Relaxed point defects in Ni3Al3Si4 (Im-3m)

Each is one defect in a periodic cell, named by the atoms that it adds and removes. Nearby atoms may have rearranged, and its site needn't be the most stable one. Unless it was free, the lattice is the bulk crystal's, which may come from another functional.

One interstitial H atom (Al12HNi12Si16), relaxed in r2SCAN with the lattice free:
41
Lattice="-0.0236 -8.1105 0.0177 0.0236 -0.0177 8.1105 -8.1531 -8.1518 8.1046" pbc="T T T"
Si -1.38 -9.445 1.371
Si -1.349 -6.742 1.354
Al -0.026 -4.054 2.016
Al -2.051 -8.132 3.992
Al -0.026 -6.08 4.042
Ni -1.378 -4.049 4.047
Al 0.006 -2.04 4.029
Si -2.761 -10.818 5.406
Ni -0.033 -8.106 5.412
Si -2.732 -5.394 5.387
Al -3.934 -8.049 6.056
Al 0.006 -4.067 6.056
Ni -4.113 -12.162 6.746
Si -1.414 -9.453 6.771
Si -1.356 -6.742 6.761
H -5.219 -9.25 6.974
Al -6.121 -12.142 8.104
Ni -5.44 -8.163 8.061
Ni -2.686 -8.084 8.14
Al -4.094 -6.091 8.089
Al -2.028 -4.122 8.075
Ni -0.01 -2.702 8.101
Al -3.934 -10.168 8.175
Si -6.834 -14.926 9.426
Si -6.808 -9.498 9.445
Ni -4.054 -4.086 9.456
Al -4.094 -8.135 10.133
Si -5.434 -10.85 10.808
Si -2.732 -10.837 10.83
Ni -8.132 -8.147 10.789
Si -5.41 -5.463 10.761
Si -2.699 -5.413 10.811
Ni -6.79 -12.232 12.12
Ni -4.054 -6.768 12.138
Ni -4.089 -9.496 12.173
Al -6.098 -8.138 12.193
Si -5.434 -13.545 13.503
Si -5.452 -10.893 13.46
Si -6.955 -9.586 14.766
Si -6.808 -14.908 14.855
Ni -8.132 -13.563 16.205
